Relaxed surfaces of RhGa3Cu12 (Pmm2)

Miller indices refer to the conventional cell with roughly a = 5.1 Å, b = 4.2 Å, c = 8.9 Å. A slab's termination, or an adsorbate's site, needn't be the most stable one. Unless it was free, the lattice is the bulk crystal's, which may come from another functional.

A (001) slab (12 Cu, 3 Ga and 1 Rh atoms), relaxed in RPBE with the first 8 atoms held:
16
Lattice="4.2874 0 0 0 5.2438 0 0 0 22.134" pbc="T T F"
Cu 2.144 1.306 6.059
Cu 2.144 3.938 6.059
Ga 0 0 6.441
Rh 0 2.622 6.839
Cu 2.144 0 8.331
Ga 2.144 2.622 8.317
Cu 0 1.283 9.194
Cu 0 3.961 9.194
Cu 2.144 1.303 10.647
Cu 2.144 3.941 10.647
Cu 0 0 11.392
Cu 0 2.622 11.402
Cu 2.144 2.622 12.948
Ga 2.144 0 13.167
Cu 0 1.328 13.58
Cu 0 3.916 13.58

A (001) slab (12 Cu, 3 Ga and 1 Rh atoms), relaxed in RPBE with the first 8 atoms held:
16
Lattice="4.2874 0 0 0 5.2438 0 0 0 22.134" pbc="T T F"
Cu 0 1.33 6.023
Cu 0 3.913 6.023
Ga 2.144 0 6.465
Cu 2.144 2.622 6.678
Cu 0 0 8.198
Cu 0 2.622 8.204
Cu 2.144 1.31 8.998
Cu 2.144 3.934 8.998
Cu 0 1.28 10.454
Cu 0 3.964 10.454
Cu 2.144 0 11.257
Ga 2.144 2.622 11.262
Rh 0 2.622 12.782
Ga 0 0 13.171
Cu 2.144 1.306 13.534
Cu 2.144 3.938 13.534

A (001) slab with H added as an adsorbate (24 Cu, 6 Ga, 1 H and 2 Rh atoms), relaxed in RPBE with the first 16 atoms held:
33
Lattice="4.2874 5.2438 0 -4.2874 5.2438 0 0 0 22.134" pbc="T T F"
Cu 0 1.33 6.023
Cu 0 3.913 6.023
Cu 0 6.574 6.023
Cu 0 9.157 6.023
Ga -2.144 5.244 6.465
Ga 2.144 5.244 6.465
Cu -2.144 2.622 6.678
Cu 2.144 2.622 6.678
Cu 0 0 8.198
Cu 0 2.622 8.204
Cu 0 5.244 8.198
Cu 0 7.866 8.204
Cu -2.144 3.934 8.998
Cu 2.144 3.934 8.998
Cu -2.144 6.554 8.998
Cu 2.144 6.554 8.998
Cu -0.01 1.286 10.479
Cu -0.01 3.958 10.479
Cu 0.009 6.518 10.45
Cu 0.009 9.213 10.45
Ga -2.133 2.622 11.275
Cu 2.138 5.223 11.31
Cu -2.15 5.265 11.31
Ga -2.136 7.866 11.26
Rh 0.038 2.622 12.842
Rh 0.002 7.866 12.761
Ga -0.019 5.281 13.189
Ga -0.019 10.45 13.189
Cu -2.149 3.939 13.555
Cu 2.141 3.942 13.633
Cu -2.146 6.545 13.633
Cu 2.138 6.548 13.555
H 1.008 2.622 14.282

A (001) slab with H added as an adsorbate (24 Cu, 6 Ga, 1 H and 2 Rh atoms), relaxed in RPBE with the first 16 atoms held:
33
Lattice="4.2874 5.2438 0 -4.2874 5.2438 0 0 0 22.134" pbc="T T F"
Cu 0 1.33 6.023
Cu 0 3.913 6.023
Cu 0 6.574 6.023
Cu 0 9.157 6.023
Ga -2.144 5.244 6.465
Ga 2.144 5.244 6.465
Cu -2.144 2.622 6.678
Cu 2.144 2.622 6.678
Cu 0 0 8.198
Cu 0 2.622 8.204
Cu 0 5.244 8.198
Cu 0 7.866 8.204
Cu -2.144 3.934 8.998
Cu 2.144 3.934 8.998
Cu -2.144 6.554 8.998
Cu 2.144 6.554 8.998
Cu 0 1.292 10.487
Cu 0 3.952 10.487
Cu 0 6.521 10.451
Cu 0 9.21 10.451
Ga -2.139 2.622 11.274
Ga 2.139 2.622 11.274
Cu -2.144 5.244 11.298
Cu 2.144 5.244 11.298
Rh 0 7.866 12.774
Rh 0 2.622 12.899
Ga 0 5.276 13.2
Ga 0 10.456 13.2
Cu -2.149 3.942 13.575
Cu 2.149 3.942 13.575
Cu -2.139 6.546 13.575
Cu 2.139 6.546 13.575
H 0 2.622 14.5

A (001) slab with H added as an adsorbate (24 Cu, 6 Ga, 1 H and 2 Rh atoms), relaxed in RPBE with the first 16 atoms held:
33
Lattice="4.2874 5.2438 0 -4.2874 5.2438 0 0 0 22.134" pbc="T T F"
Cu -2.144 3.938 6.059
Cu 2.144 3.938 6.059
Cu -2.144 6.55 6.059
Cu 2.144 6.55 6.059
Ga 0 0 6.441
Ga 0 5.244 6.441
Rh 0 2.622 6.839
Rh 0 7.866 6.839
Ga -2.144 2.622 8.317
Ga 2.144 2.622 8.317
Cu -2.144 5.244 8.331
Cu 2.144 5.244 8.331
Cu 0 1.283 9.194
Cu 0 3.961 9.194
Cu 0 6.527 9.194
Cu 0 9.205 9.194
Cu -2.152 3.94 10.645
Cu 2.136 6.547 10.645
Cu 2.146 3.936 10.679
Cu -2.141 6.552 10.679
Cu 0.011 0.021 11.41
Cu -0.014 2.622 11.375
Cu 0.011 5.223 11.41
Cu -0.019 7.866 11.417
Cu -2.136 2.622 12.932
Cu -2.114 7.866 13.026
Ga -2.097 5.203 13.128
Ga 2.19 5.285 13.128
Cu 0.042 1.317 13.627
Cu 0.042 3.927 13.627
Cu 0.036 6.565 13.586
Cu 0.036 9.166 13.586
H 0.916 2.622 14.305

A (001) slab with CH3 added as an adsorbate (1 C, 24 Cu, 6 Ga, 3 H and 2 Rh atoms), relaxed in RPBE with the first 16 atoms held:
36
Lattice="4.2874 5.2438 0 -4.2874 5.2438 0 0 0 22.134" pbc="T T F"
Cu -2.144 3.938 6.059
Cu 2.144 3.938 6.059
Cu -2.144 6.55 6.059
Cu 2.144 6.55 6.059
Ga 0 0 6.441
Ga 0 5.244 6.441
Rh 0 2.622 6.839
Rh 0 7.866 6.839
Ga -2.144 2.622 8.317
Ga 2.144 2.622 8.317
Cu -2.144 5.244 8.331
Cu 2.144 5.244 8.331
Cu 0 1.283 9.194
Cu 0 3.961 9.194
Cu 0 6.527 9.194
Cu 0 9.205 9.194
Cu -2.148 3.942 10.648
Cu 2.148 3.943 10.646
Cu -2.14 6.545 10.646
Cu 2.14 6.546 10.648
Cu -0.002 0.053 11.448
Cu -0.001 2.622 11.414
Cu -0.002 5.191 11.448
Cu 0 7.866 11.384
Cu -2.118 7.866 12.902
Cu 2.107 7.866 12.908
Ga -2.149 5.247 13.11
Ga 2.138 5.241 13.11
Cu -0.007 6.568 13.577
Cu -0.007 9.163 13.577
Cu -0.008 1.37 13.727
Cu -0.008 3.874 13.727
C -0.105 2.622 15.469
H 0.451 1.751 15.865
H -1.119 2.622 15.881
H 0.451 3.493 15.865

A (001) slab with CH3 added as an adsorbate (1 C, 24 Cu, 6 Ga, 3 H and 2 Rh atoms), relaxed in RPBE with the first 16 atoms held:
36
Lattice="4.2874 5.2438 0 -4.2874 5.2438 0 0 0 22.134" pbc="T T F"
Cu 0 1.33 6.023
Cu 0 3.913 6.023
Cu 0 6.574 6.023
Cu 0 9.157 6.023
Ga -2.144 5.244 6.465
Ga 2.144 5.244 6.465
Cu -2.144 2.622 6.678
Cu 2.144 2.622 6.678
Cu 0 0 8.198
Cu 0 2.622 8.204
Cu 0 5.244 8.198
Cu 0 7.866 8.204
Cu -2.144 3.934 8.998
Cu 2.144 3.934 8.998
Cu -2.144 6.554 8.998
Cu 2.144 6.554 8.998
Cu -0.013 1.277 10.449
Cu -0.012 3.97 10.449
Cu 0.013 6.521 10.449
Cu 0.012 9.213 10.449
Ga 2.144 2.622 11.265
Ga 2.144 7.863 11.274
Cu 2.144 5.174 11.362
Cu -2.144 5.31 11.355
Rh -0.016 2.625 12.751
Rh 0.016 7.869 12.751
Ga -0.002 0.004 13.073
Ga 0.002 5.248 13.073
Cu -2.144 3.956 13.536
Cu 2.144 6.532 13.542
Cu 2.144 3.874 13.738
Cu -2.144 6.593 13.719
C 2.144 2.651 15.457
H -2.144 6.822 15.758
H 1.239 3.083 15.902
H -1.239 8.327 15.902

A (001) slab with CH3 added as an adsorbate (1 C, 24 Cu, 6 Ga, 3 H and 2 Rh atoms), relaxed in RPBE with the first 16 atoms held:
36
Lattice="4.2874 5.2438 0 -4.2874 5.2438 0 0 0 22.134" pbc="T T F"
Cu 0 1.33 6.023
Cu 0 3.913 6.023
Cu 0 6.574 6.023
Cu 0 9.157 6.023
Ga -2.144 5.244 6.465
Ga 2.144 5.244 6.465
Cu -2.144 2.622 6.678
Cu 2.144 2.622 6.678
Cu 0 0 8.198
Cu 0 2.622 8.204
Cu 0 5.244 8.198
Cu 0 7.866 8.204
Cu -2.144 3.934 8.998
Cu 2.144 3.934 8.998
Cu -2.144 6.554 8.998
Cu 2.144 6.554 8.998
Cu 0 6.521 10.439
Cu 0 9.211 10.438
Cu 0 1.305 10.519
Cu 0 3.938 10.516
Ga -2.106 2.623 11.283
Ga 2.106 2.623 11.283
Cu -2.145 5.243 11.261
Cu 2.145 5.243 11.261
Rh 0 7.868 12.737
Rh 0 2.633 13.062
Ga 0 5.268 13.094
Ga 0 10.475 13.125
Cu -2.179 3.961 13.53
Cu 2.179 3.961 13.53
Cu -2.11 6.533 13.524
Cu 2.11 6.533 13.524
C 0 2.727 15.26
H -0.881 3.262 15.645
H 0.881 3.262 15.645
H 0 1.718 15.689

A (010) slab (24 Cu, 6 Ga and 2 Rh atoms), relaxed in RPBE with the first 16 atoms held:
32
Lattice="5.2438 0 0 0 9.2784 0 0 0 20.7711" pbc="T T F"
Ga 0 6.207 5.725
Cu 0 1.581 5.939
Cu 2.622 1.582 5.943
Cu 1.315 3.873 5.932
Cu 3.929 3.873 5.932
Cu 1.294 8.596 5.921
Cu 3.95 8.596 5.921
Rh 2.622 6.28 5.999
Cu 1.31 0.767 8.064
Cu 3.934 0.767 8.064
Ga 0 3.048 8.064
Cu 2.622 3.049 8.064
Cu 1.306 5.329 8.064
Cu 3.938 5.329 8.064
Cu 0 7.74 8.064
Ga 2.622 7.726 8.064
Cu 0 1.571 10.216
Cu 2.622 1.563 10.199
Cu 1.324 3.834 10.218
Cu 3.92 3.834 10.218
Ga 0 6.178 10.198
Rh 2.622 6.244 10.229
Cu 1.288 8.592 10.182
Cu 3.956 8.592 10.182
Cu 1.305 0.759 12.323
Cu 3.939 0.759 12.323
Cu 2.622 3.048 12.334
Cu 0 7.712 12.314
Cu 1.29 5.331 12.367
Cu 3.954 5.331 12.367
Ga 2.622 7.735 12.41
Ga 0 3.055 12.539

A (010) slab with H added as an adsorbate (48 Cu, 12 Ga, 1 H and 4 Rh atoms), relaxed in RPBE with the first 32 atoms held:
65
Lattice="-10.4876 0 0 -5.2438 -9.2784 0 0 0 20.7711" pbc="T T F"
Ga -10.488 -6.215 5.739
Ga -5.244 -6.215 5.739
Cu -14.427 -8.508 5.937
Cu -11.792 -8.508 5.937
Cu -9.183 -8.508 5.937
Cu -6.548 -8.508 5.937
Cu -13.11 -6.219 5.941
Cu -7.866 -6.219 5.941
Cu -11.781 -3.937 5.911
Cu -9.194 -3.937 5.911
Cu -6.537 -3.937 5.911
Cu -3.951 -3.937 5.911
Cu -10.488 -1.56 5.937
Cu -5.244 -1.56 5.937
Ga -7.866 -1.541 5.851
Ga -2.622 -1.541 5.851
Cu -13.11 -7.717 8.064
Cu -10.488 -7.712 8.064
Cu -7.866 -7.717 8.064
Cu -5.244 -7.712 8.064
Cu -11.82 -5.434 8.064
Cu -9.155 -5.434 8.064
Cu -6.576 -5.434 8.064
Cu -3.911 -5.434 8.064
Ga -10.488 -3.097 8.064
Ga -5.244 -3.097 8.064
Rh -7.866 -3.01 8.064
Rh -2.622 -3.01 8.064
Cu -9.205 -0.675 8.064
Cu -6.527 -0.675 8.064
Cu -3.961 -0.675 8.064
Cu -1.283 -0.675 8.064
Cu -14.417 -8.505 10.212
Cu -11.802 -8.505 10.212
Cu -9.17 -8.525 10.228
Cu -6.561 -8.525 10.228
Cu -13.11 -6.191 10.219
Ga -10.486 -6.194 10.175
Cu -7.866 -6.2 10.214
Ga -5.245 -6.194 10.175
Cu -11.795 -3.907 10.218
Cu -9.183 -3.919 10.203
Cu -6.548 -3.919 10.203
Cu -3.937 -3.907 10.218
Ga -7.866 -1.557 10.178
Ga -2.622 -1.574 10.193
Cu -10.497 -1.531 10.25
Cu -5.234 -1.531 10.25
Cu -13.11 -7.674 12.328
Cu -10.488 -7.671 12.316
Cu -5.243 -7.671 12.316
Cu -7.866 -7.646 12.328
Cu -11.806 -5.385 12.325
Cu -9.174 -5.383 12.334
Cu -6.557 -5.383 12.334
Cu -3.925 -5.385 12.325
Rh -7.866 -2.973 12.266
Rh -2.622 -2.958 12.342
Cu -9.189 -0.656 12.348
Cu -6.543 -0.656 12.348
Cu -3.956 -0.642 12.405
Cu -1.288 -0.642 12.405
Ga -10.473 -3.073 12.536
Ga -5.258 -3.073 12.536
H -2.622 -1.502 13.303

A (010) slab with H added as an adsorbate (48 Cu, 12 Ga, 1 H and 4 Rh atoms), relaxed in RPBE with the first 32 atoms held:
65
Lattice="-10.4876 0 0 -5.2438 -9.2784 0 0 0 20.7711" pbc="T T F"
Ga -10.488 -3.071 5.725
Ga -5.244 -3.071 5.725
Cu -13.11 -7.696 5.943
Cu -10.488 -7.698 5.939
Cu -7.866 -7.696 5.943
Cu -5.244 -7.698 5.939
Cu -11.802 -5.405 5.932
Cu -9.173 -5.405 5.932
Cu -6.559 -5.405 5.932
Cu -3.929 -5.405 5.932
Cu -9.194 -0.682 5.921
Cu -6.537 -0.682 5.921
Cu -3.95 -0.682 5.921
Cu -1.294 -0.682 5.921
Rh -7.866 -2.999 5.999
Rh -2.622 -2.999 5.999
Cu -14.421 -8.512 8.064
Cu -11.798 -8.512 8.064
Cu -9.178 -8.512 8.064
Cu -6.554 -8.512 8.064
Cu -13.11 -6.229 8.064
Ga -10.488 -6.23 8.064
Cu -7.866 -6.229 8.064
Ga -5.244 -6.23 8.064
Cu -11.794 -3.949 8.064
Cu -9.182 -3.949 8.064
Cu -6.55 -3.949 8.064
Cu -3.938 -3.949 8.064
Ga -7.866 -1.552 8.064
Ga -2.622 -1.552 8.064
Cu -10.488 -1.539 8.064
Cu -5.244 -1.539 8.064
Cu -13.11 -7.712 10.197
Cu -10.488 -7.707 10.215
Cu -7.865 -7.712 10.197
Cu -5.244 -7.716 10.203
Cu -11.816 -5.443 10.212
Cu -9.159 -5.443 10.212
Cu -6.558 -5.43 10.242
Cu -3.929 -5.43 10.242
Ga -10.488 -3.104 10.199
Ga -5.244 -3.102 10.17
Rh -7.844 -3.041 10.244
Rh -2.644 -3.041 10.244
Cu -9.201 -0.69 10.173
Cu -6.523 -0.697 10.205
Cu -3.965 -0.697 10.205
Cu -1.286 -0.69 10.173
Cu -14.424 -8.529 12.322
Cu -11.79 -8.515 12.326
Cu -9.185 -8.515 12.326
Cu -6.551 -8.529 12.322
Cu -13.112 -6.223 12.333
Cu -7.863 -6.223 12.333
Cu -10.488 -1.571 12.327
Cu -11.777 -3.947 12.371
Cu -9.198 -3.947 12.371
Cu -6.532 -3.929 12.436
Cu -3.955 -3.929 12.436
Cu -5.244 -1.565 12.385
Ga -7.9 -1.533 12.392
Ga -2.588 -1.533 12.392
Ga -5.244 -6.276 12.496
Ga -10.488 -6.217 12.54
H -5.244 -3.099 13.276

A (010) slab with H added as an adsorbate (48 Cu, 12 Ga, 1 H and 4 Rh atoms), relaxed in RPBE with the first 32 atoms held:
65
Lattice="-10.4876 0 0 -5.2438 -9.2784 0 0 0 20.7711" pbc="T T F"
Ga -10.488 -6.215 5.739
Ga -5.244 -6.215 5.739
Cu -14.427 -8.508 5.937
Cu -11.792 -8.508 5.937
Cu -9.183 -8.508 5.937
Cu -6.548 -8.508 5.937
Cu -13.11 -6.219 5.941
Cu -7.866 -6.219 5.941
Cu -11.781 -3.937 5.911
Cu -9.194 -3.937 5.911
Cu -6.537 -3.937 5.911
Cu -3.951 -3.937 5.911
Cu -10.488 -1.56 5.937
Cu -5.244 -1.56 5.937
Ga -7.866 -1.541 5.851
Ga -2.622 -1.541 5.851
Cu -13.11 -7.717 8.064
Cu -10.488 -7.712 8.064
Cu -7.866 -7.717 8.064
Cu -5.244 -7.712 8.064
Cu -11.82 -5.434 8.064
Cu -9.155 -5.434 8.064
Cu -6.576 -5.434 8.064
Cu -3.911 -5.434 8.064
Ga -10.488 -3.097 8.064
Ga -5.244 -3.097 8.064
Rh -7.866 -3.01 8.064
Rh -2.622 -3.01 8.064
Cu -9.205 -0.675 8.064
Cu -6.527 -0.675 8.064
Cu -3.961 -0.675 8.064
Cu -1.283 -0.675 8.064
Ga -5.244 -6.193 10.146
Cu -14.431 -8.49 10.231
Cu -11.8 -8.502 10.208
Cu -9.176 -8.502 10.208
Cu -6.544 -8.49 10.231
Cu -13.125 -6.192 10.24
Ga -10.488 -6.193 10.177
Cu -7.851 -6.192 10.24
Cu -11.792 -3.921 10.205
Cu -9.183 -3.921 10.205
Cu -6.542 -3.931 10.226
Cu -3.946 -3.931 10.226
Ga -7.869 -1.553 10.177
Ga -2.619 -1.553 10.177
Cu -10.488 -1.534 10.237
Cu -5.244 -1.526 10.218
Cu -13.08 -7.684 12.323
Cu -10.488 -7.665 12.318
Cu -7.895 -7.684 12.323
Cu -11.806 -5.374 12.338
Cu -9.169 -5.374 12.338
Rh -7.879 -2.964 12.259
Rh -2.608 -2.964 12.259
Cu -6.544 -0.655 12.347
Cu -3.944 -0.655 12.347
Cu -5.244 -7.652 12.363
Cu -6.555 -5.356 12.408
Cu -3.933 -5.356 12.408
Cu -9.196 -0.645 12.35
Cu -1.291 -0.645 12.35
Ga -5.244 -2.993 12.535
Ga -10.488 -3.045 12.559
H -5.244 -6.154 13.248

A (010) slab with CH3 added as an adsorbate (1 C, 48 Cu, 12 Ga, 3 H and 4 Rh atoms), relaxed in RPBE with the first 32 atoms held:
68
Lattice="-10.4876 0 0 -5.2438 -9.2784 0 0 0 20.7711" pbc="T T F"
Ga -10.488 -6.215 5.739
Ga -5.244 -6.215 5.739
Cu -14.427 -8.508 5.937
Cu -11.792 -8.508 5.937
Cu -9.183 -8.508 5.937
Cu -6.548 -8.508 5.937
Cu -13.11 -6.219 5.941
Cu -7.866 -6.219 5.941
Cu -11.781 -3.937 5.911
Cu -9.194 -3.937 5.911
Cu -6.537 -3.937 5.911
Cu -3.951 -3.937 5.911
Cu -10.488 -1.56 5.937
Cu -5.244 -1.56 5.937
Ga -7.866 -1.541 5.851
Ga -2.622 -1.541 5.851
Cu -13.11 -7.717 8.064
Cu -10.488 -7.712 8.064
Cu -7.866 -7.717 8.064
Cu -5.244 -7.712 8.064
Cu -11.82 -5.434 8.064
Cu -9.155 -5.434 8.064
Cu -6.576 -5.434 8.064
Cu -3.911 -5.434 8.064
Ga -10.488 -3.097 8.064
Ga -5.244 -3.097 8.064
Rh -7.866 -3.01 8.064
Rh -2.622 -3.01 8.064
Cu -9.205 -0.675 8.064
Cu -6.527 -0.675 8.064
Cu -3.961 -0.675 8.064
Cu -1.283 -0.675 8.064
Cu -14.437 -8.487 10.239
Cu -11.798 -8.5 10.198
Cu -9.177 -8.5 10.198
Cu -6.538 -8.487 10.239
Cu -13.128 -6.185 10.244
Ga -10.488 -6.191 10.173
Cu -7.847 -6.185 10.244
Ga -5.244 -6.195 10.166
Cu -11.791 -3.919 10.205
Cu -9.184 -3.919 10.205
Cu -6.544 -3.937 10.235
Cu -3.944 -3.937 10.235
Cu -10.488 -1.534 10.237
Ga -7.87 -1.55 10.172
Cu -5.244 -1.52 10.205
Ga -2.617 -1.55 10.172
Cu -13.064 -7.691 12.299
Cu -10.488 -7.66 12.314
Cu -7.911 -7.691 12.299
Cu -11.806 -5.371 12.334
Cu -9.169 -5.371 12.334
Rh -7.883 -2.958 12.257
Rh -2.605 -2.958 12.257
Cu -6.544 -0.651 12.339
Cu -3.943 -0.651 12.339
Cu -9.194 -0.644 12.348
Cu -1.293 -0.644 12.348
Cu -5.244 -7.625 12.386
Cu -6.533 -5.371 12.418
Cu -3.954 -5.371 12.418
Ga -5.244 -2.964 12.499
Ga -10.488 -3.041 12.561
C -5.244 -6.178 14.111
H -5.244 -7.212 14.507
H -6.126 -5.683 14.555
H -4.361 -5.683 14.555

A (010) slab with CH3 added as an adsorbate (1 C, 48 Cu, 12 Ga, 3 H and 4 Rh atoms), relaxed in RPBE with the first 32 atoms held:
68
Lattice="-10.4876 0 0 -5.2438 -9.2784 0 0 0 20.7711" pbc="T T F"
Ga -10.488 -3.071 5.725
Ga -5.244 -3.071 5.725
Cu -13.11 -7.696 5.943
Cu -10.488 -7.698 5.939
Cu -7.866 -7.696 5.943
Cu -5.244 -7.698 5.939
Cu -11.802 -5.405 5.932
Cu -9.173 -5.405 5.932
Cu -6.559 -5.405 5.932
Cu -3.929 -5.405 5.932
Cu -9.194 -0.682 5.921
Cu -6.537 -0.682 5.921
Cu -3.95 -0.682 5.921
Cu -1.294 -0.682 5.921
Rh -7.866 -2.999 5.999
Rh -2.622 -2.999 5.999
Cu -14.421 -8.512 8.064
Cu -11.798 -8.512 8.064
Cu -9.178 -8.512 8.064
Cu -6.554 -8.512 8.064
Cu -13.11 -6.229 8.064
Ga -10.488 -6.23 8.064
Cu -7.866 -6.229 8.064
Ga -5.244 -6.23 8.064
Cu -11.794 -3.949 8.064
Cu -9.182 -3.949 8.064
Cu -6.55 -3.949 8.064
Cu -3.938 -3.949 8.064
Ga -7.866 -1.552 8.064
Ga -2.622 -1.552 8.064
Cu -10.488 -1.539 8.064
Cu -5.244 -1.539 8.064
Cu -13.109 -7.716 10.189
Cu -10.488 -7.74 10.176
Cu -7.866 -7.716 10.189
Cu -5.244 -7.703 10.213
Cu -6.572 -5.441 10.212
Cu -3.915 -5.441 10.212
Ga -10.487 -3.113 10.187
Ga -5.244 -3.108 10.191
Cu -9.2 -0.691 10.183
Cu -6.532 -0.702 10.166
Cu -3.956 -0.702 10.166
Cu -1.287 -0.691 10.183
Cu -11.801 -5.433 10.251
Cu -9.174 -5.433 10.251
Rh -7.903 -3.055 10.284
Rh -2.584 -3.055 10.284
Cu -14.426 -8.51 12.323
Cu -11.801 -8.544 12.318
Cu -9.174 -8.544 12.317
Cu -6.549 -8.51 12.323
Cu -13.113 -6.233 12.323
Cu -7.862 -6.233 12.323
Cu -5.244 -1.577 12.318
Cu -10.488 -1.521 12.297
Ga -10.488 -6.33 12.41
Cu -6.532 -3.952 12.378
Cu -3.956 -3.952 12.378
Ga -7.833 -1.522 12.384
Ga -2.654 -1.522 12.384
Ga -5.244 -6.219 12.545
Cu -11.738 -3.888 12.492
Cu -9.238 -3.887 12.492
C -10.488 -3.477 14.245
H -10.488 -2.451 14.629
H -11.366 -3.997 14.672
H -9.612 -3.998 14.672

A (010) slab with CH3 added as an adsorbate (1 C, 48 Cu, 12 Ga, 3 H and 4 Rh atoms), relaxed in RPBE with the first 32 atoms held:
68
Lattice="-10.4876 0 0 -5.2438 -9.2784 0 0 0 20.7711" pbc="T T F"
Ga -10.488 -3.071 5.725
Ga -5.244 -3.071 5.725
Cu -13.11 -7.696 5.943
Cu -10.488 -7.698 5.939
Cu -7.866 -7.696 5.943
Cu -5.244 -7.698 5.939
Cu -11.802 -5.405 5.932
Cu -9.173 -5.405 5.932
Cu -6.559 -5.405 5.932
Cu -3.929 -5.405 5.932
Cu -9.194 -0.682 5.921
Cu -6.537 -0.682 5.921
Cu -3.95 -0.682 5.921
Cu -1.294 -0.682 5.921
Rh -7.866 -2.999 5.999
Rh -2.622 -2.999 5.999
Cu -14.421 -8.512 8.064
Cu -11.798 -8.512 8.064
Cu -9.178 -8.512 8.064
Cu -6.554 -8.512 8.064
Cu -13.11 -6.229 8.064
Ga -10.488 -6.23 8.064
Cu -7.866 -6.229 8.064
Ga -5.244 -6.23 8.064
Cu -11.794 -3.949 8.064
Cu -9.182 -3.949 8.064
Cu -6.55 -3.949 8.064
Cu -3.938 -3.949 8.064
Ga -7.866 -1.552 8.064
Ga -2.622 -1.552 8.064
Cu -10.488 -1.539 8.064
Cu -5.244 -1.539 8.064
Cu -13.109 -7.729 10.194
Cu -10.501 -7.712 10.194
Cu -7.866 -7.713 10.18
Cu -5.23 -7.712 10.194
Cu -11.82 -5.46 10.196
Cu -9.162 -5.455 10.214
Cu -6.569 -5.455 10.214
Cu -3.911 -5.46 10.196
Ga -10.494 -3.134 10.178
Ga -5.237 -3.133 10.179
Rh -7.866 -3.041 10.222
Cu -9.192 -0.69 10.161
Cu -6.539 -0.69 10.161
Cu -3.941 -0.699 10.223
Cu -1.302 -0.699 10.223
Rh -2.621 -3.025 10.362
Cu -10.438 -1.609 12.238
Cu -5.293 -1.609 12.239
Cu -14.428 -8.55 12.311
Cu -11.791 -8.55 12.311
Cu -9.197 -8.489 12.266
Cu -6.535 -8.489 12.266
Cu -13.11 -6.275 12.32
Cu -7.866 -6.242 12.33
Cu -11.733 -4.048 12.348
Cu -3.998 -4.048 12.348
Cu -9.183 -3.972 12.371
Cu -6.548 -3.972 12.371
Ga -7.866 -1.572 12.425
Ga -10.481 -6.256 12.544
Ga -5.25 -6.257 12.543
Ga -2.622 -1.582 12.563
C -2.62 -1.592 14.627
H -2.588 -2.631 14.975
H -3.532 -1.106 14.991
H -1.739 -1.052 14.992

A (101) slab (24 Cu, 6 Ga and 2 Rh atoms), relaxed in RPBE with the first 16 atoms held:
32
Lattice="4.2874 0 0 0 10.6576 0 0 0 21.9479" pbc="T T F"
Ga 0 2.635 5.947
Cu 0 5.354 6.024
Cu 0 7.989 6.023
Cu 0 10.641 6.026
Cu 2.144 1.306 6.615
Cu 2.144 4.008 6.577
Cu 2.144 6.678 6.604
Cu 2.144 9.326 6.643
Cu 0 1.219 8.228
Rh 0 3.91 8.246
Cu 0 6.655 8.176
Cu 0 9.294 8.215
Cu 2.144 5.376 8.929
Ga 2.144 8.004 8.944
Ga 2.144 2.641 8.963
Cu 2.144 10.635 8.961
Ga 0 5.274 10.489
Cu 0 7.973 10.501
Cu 0 10.582 10.509
Cu 0 2.56 10.579
Cu 2.144 1.255 11.195
Cu 2.144 3.927 11.241
Cu 2.144 6.651 11.172
Cu 2.144 9.29 11.211
Cu 0 1.208 12.807
Rh 0 6.474 12.776
Cu 0 9.238 12.804
Cu 0 3.826 12.888
Cu 2.144 2.534 13.375
Cu 2.144 7.971 13.398
Ga 2.144 5.289 13.535
Ga 2.144 10.564 13.515

A (101) slab with H added as an adsorbate (48 Cu, 12 Ga, 1 H and 4 Rh atoms), relaxed in RPBE with the first 32 atoms held:
65
Lattice="8.5748 0 0 0 10.6576 0 0 0 21.9479" pbc="T T F"
Ga 2.144 5.284 5.902
Ga 6.431 5.284 5.902
Ga 2.144 10.559 5.914
Ga 6.431 10.559 5.914
Cu 2.144 2.54 6.035
Cu 6.431 2.54 6.035
Cu 2.144 7.971 6.028
Cu 6.431 7.971 6.028
Cu 0 1.205 6.632
Cu 4.287 1.205 6.632
Cu 0 3.82 6.569
Cu 4.287 3.82 6.569
Cu 0 9.236 6.646
Cu 4.287 9.236 6.646
Rh 0 6.468 6.666
Rh 4.287 6.468 6.666
Cu 2.144 1.268 8.202
Cu 6.431 1.268 8.202
Cu 2.144 3.92 8.196
Cu 6.431 3.92 8.196
Cu 2.144 6.661 8.245
Cu 6.431 6.661 8.245
Cu 2.144 9.293 8.221
Cu 6.431 9.293 8.221
Cu 0 2.537 8.888
Cu 4.287 2.537 8.888
Ga 0 5.276 8.963
Ga 4.287 5.276 8.963
Cu 0 7.966 8.952
Cu 4.287 7.966 8.952
Cu 0 10.589 8.953
Cu 4.287 10.589 8.953
Ga 2.142 2.632 10.501
Ga 6.436 2.635 10.506
Cu 6.419 5.372 10.532
Ga 2.137 8.003 10.535
Ga 6.425 8.011 10.515
Cu 2.149 10.636 10.458
Cu 6.44 10.633 10.466
Cu 2.143 5.383 10.564
Cu 0.007 1.232 11.174
Cu 4.295 1.231 11.182
Rh 0.007 3.942 11.185
Rh 4.289 3.924 11.185
Cu 8.556 6.654 11.207
Cu 0.011 9.296 11.246
Cu 4.3 9.315 11.232
Cu 4.262 6.666 11.265
Cu 2.167 1.313 12.836
Cu 6.454 1.313 12.826
Cu 6.434 6.69 12.817
Cu 6.469 9.33 12.812
Cu 2.176 9.37 12.783
Cu 2.171 3.98 12.86
Cu 6.461 4.023 12.871
Cu 2.166 6.693 12.904
Cu 4.322 0.003 13.399
Cu 0.04 5.361 13.42
Cu 4.318 5.356 13.404
Cu 0.027 7.999 13.431
Cu 4.321 8.01 13.41
Cu 0.019 10.654 13.386
Ga 0.019 2.629 13.466
Ga 4.325 2.63 13.482
H 0.905 6.663 14.154
